Relaxed structures from a DFT study of a vacancy of As beside a vacancy of As in free-standing monolayer arsenene (buckled honeycomb)

They can include metastable forms and reference structures, such as a clean host or a free molecule. Learned potentials proposed many of the starting structures, and made any amorphous part.

A slab (As70), relaxed in rev-vdW-DF2:
70
Lattice="21.5585 0 0 -10.7793 18.6702 0 0 0 17" pbc="T T F"
As 3.511 12.367 7.741
As 1.685 15.531 7.744
As 5.249 15.48 7.724
As 10.768 0.018 7.799
As 7.187 0.057 7.787
As 3.496 0.426 7.77
As -1.562 2.722 7.792
As 2.115 2.818 7.768
As 16.247 3.027 7.794
As 12.651 3.117 7.837
As 5.589 3.229 7.812
As -3.492 6.075 7.799
As 3.641 6.198 7.783
As 14.426 6.214 7.809
As -1.789 9.239 7.819
As 1.755 9.232 7.793
As -5.382 9.341 7.804
As 5.397 9.319 7.793
As 9.023 9.4 7.832
As 12.593 9.389 7.806
As -0.086 12.399 7.777
As -3.674 12.504 7.82
As 7.152 12.454 7.792
As -7.265 12.612 7.797
As 10.743 12.559 7.789
As -1.908 15.578 7.797
As 8.863 15.6 7.83
As -9.205 15.96 7.791
As 7.161 18.55 7.834
As 3.582 18.64 7.797
As 9.084 3.174 7.86
As 0.109 5.95 7.852
As 7.29 6.282 7.858
As 10.847 6.264 7.865
As -5.573 15.793 7.854
As 18.148 3.918 9.148
As 1.728 13.445 9.133
As 5.284 13.427 9.139
As 12.464 13.76 9.145
As 3.49 16.535 9.142
As 19.858 0.615 9.233
As 12.586 1.023 9.205
As 16.167 0.983 9.218
As 8.993 1.071 9.207
As 5.413 1.162 9.169
As 0.22 3.751 9.208
As 3.71 4.111 9.167
As 14.482 4.133 9.206
As -1.719 7.099 9.2
As 1.831 7.151 9.206
As 16.248 7.207 9.179
As 5.422 7.256 9.203
As 12.66 7.312 9.22
As -0.019 10.321 9.189
As 3.551 10.31 9.162
As -3.602 10.369 9.193
As 7.176 10.391 9.199
As 10.818 10.478 9.201
As 14.363 10.471 9.177
As -1.852 13.496 9.191
As 8.933 13.512 9.212
As -5.493 13.635 9.2
As 6.985 16.481 9.188
As -0.076 16.593 9.166
As -3.672 16.683 9.21
As 10.459 16.892 9.23
As -7.423 16.989 9.209
As 7.325 4.231 9.276
As 10.889 4.181 9.257
As 9.063 7.343 9.254

A slab (As70, charge -1, net moment 1 μB), relaxed in rev-vdW-DF2:
70
Lattice="21.5585 0 0 -10.7793 18.6702 0 0 0 17" pbc="T T F"
As -0.045 12.419 7.747
As 3.557 12.401 7.74
As 1.741 15.549 7.736
As 5.331 15.523 7.729
As 7.16 0.043 7.805
As 10.766 0.021 7.795
As 3.49 0.249 7.821
As -1.647 2.88 7.797
As 1.956 2.895 7.835
As 16.222 3.07 7.809
As 5.478 3.163 7.844
As 0.053 6.045 7.842
As -3.543 6.149 7.814
As 3.616 6.182 7.814
As -1.796 9.272 7.791
As 1.777 9.261 7.78
As 5.401 9.313 7.803
As 16.164 9.332 7.825
As 12.585 9.363 7.848
As 7.182 12.449 7.787
As -7.227 12.528 7.805
As -3.646 12.477 7.784
As 10.768 12.516 7.807
As -1.868 15.577 7.769
As 8.957 15.613 7.798
As -5.515 15.693 7.827
As -9.109 15.806 7.783
As 7.22 18.623 7.797
As 3.592 18.665 7.784
As 9.03 3.145 7.868
As 12.618 3.119 7.851
As 7.238 6.249 7.871
As 10.815 6.245 7.884
As 14.4 6.218 7.85
As 9.009 9.37 7.853
As -1.825 13.49 9.148
As 1.76 13.463 9.117
As 5.338 13.46 9.133
As -0.043 16.589 9.145
As 3.546 16.564 9.13
As 19.86 0.792 9.179
As 8.982 1.042 9.211
As 12.588 1.016 9.2
As 16.192 0.995 9.189
As 5.355 1.086 9.2
As 0.126 3.901 9.219
As 18.09 4.016 9.17
As 3.619 4.094 9.204
As 14.444 4.13 9.227
As -1.757 7.18 9.197
As 1.807 7.192 9.199
As 16.221 7.231 9.215
As 5.394 7.258 9.219
As -0.01 10.346 9.155
As 3.566 10.339 9.154
As -3.589 10.376 9.176
As 7.175 10.395 9.204
As 10.8 10.447 9.226
As 14.373 10.436 9.211
As 8.959 13.527 9.191
As -5.44 13.561 9.185
As 12.524 13.663 9.161
As 7.098 16.546 9.155
As -3.646 16.639 9.186
As -7.336 16.83 9.202
As 10.62 16.813 9.166
As 7.246 4.183 9.271
As 10.835 4.158 9.263
As 9.019 7.306 9.264
As 12.621 7.288 9.254

A slab (As70, charge -2), relaxed in rev-vdW-DF2:
70
Lattice="21.5585 0 0 -10.7793 18.6702 0 0 0 17" pbc="T T F"
As 14.369 0.025 7.742
As 18.06 0.013 7.726
As -1.807 9.284 7.748
As 1.792 9.264 7.748
As -0.029 12.431 7.675
As 3.587 12.417 7.676
As 7.206 12.43 7.74
As -3.642 12.463 7.746
As -1.861 15.591 7.746
As 1.767 15.569 7.675
As 5.385 15.556 7.655
As 9.041 15.634 7.723
As 10.755 0.041 7.801
As -1.682 2.973 7.776
As 16.207 3.101 7.8
As -3.577 6.212 7.813
As 5.412 9.294 7.802
As -7.189 12.465 7.809
As 10.789 12.484 7.797
As -5.494 15.64 7.85
As -9.046 15.727 7.771
As 7.124 0.044 7.87
As 3.521 0.115 7.852
As 1.859 2.994 7.854
As 5.404 3.121 7.939
As 8.99 3.129 7.943
As 12.591 3.125 7.893
As 0.019 6.093 7.854
As 3.599 6.149 7.873
As 7.205 6.221 7.944
As 14.379 6.224 7.912
As 9.001 9.34 7.892
As 12.58 9.339 7.911
As 16.146 9.321 7.856
As 10.798 6.233 7.96
As 1.778 13.474 9.04
As 19.833 0.924 9.149
As 16.231 0.993 9.13
As -3.57 10.387 9.145
As -0.004 10.369 9.09
As 3.574 10.367 9.108
As -1.803 13.483 9.088
As 5.372 13.487 9.056
As 8.977 13.558 9.127
As 12.557 13.614 9.146
As -0.015 16.583 9.107
As 3.586 16.578 9.056
As 7.172 16.587 9.061
As 10.717 16.712 9.147
As 12.6 0.997 9.199
As 0.063 3.98 9.229
As 18.07 4.067 9.15
As -1.794 7.242 9.191
As 1.787 7.224 9.203
As 7.164 10.413 9.198
As -5.406 13.496 9.187
As -3.632 16.606 9.199
As -7.302 16.735 9.225
As 5.295 1.025 9.275
As 8.986 1.012 9.258
As 3.535 4.073 9.277
As 10.809 4.139 9.325
As 14.437 4.117 9.254
As 7.192 4.152 9.345
As 16.219 7.244 9.255
As 5.369 7.276 9.259
As 8.989 7.291 9.325
As 12.604 7.277 9.326
As 10.784 10.444 9.252
As 14.383 10.424 9.252
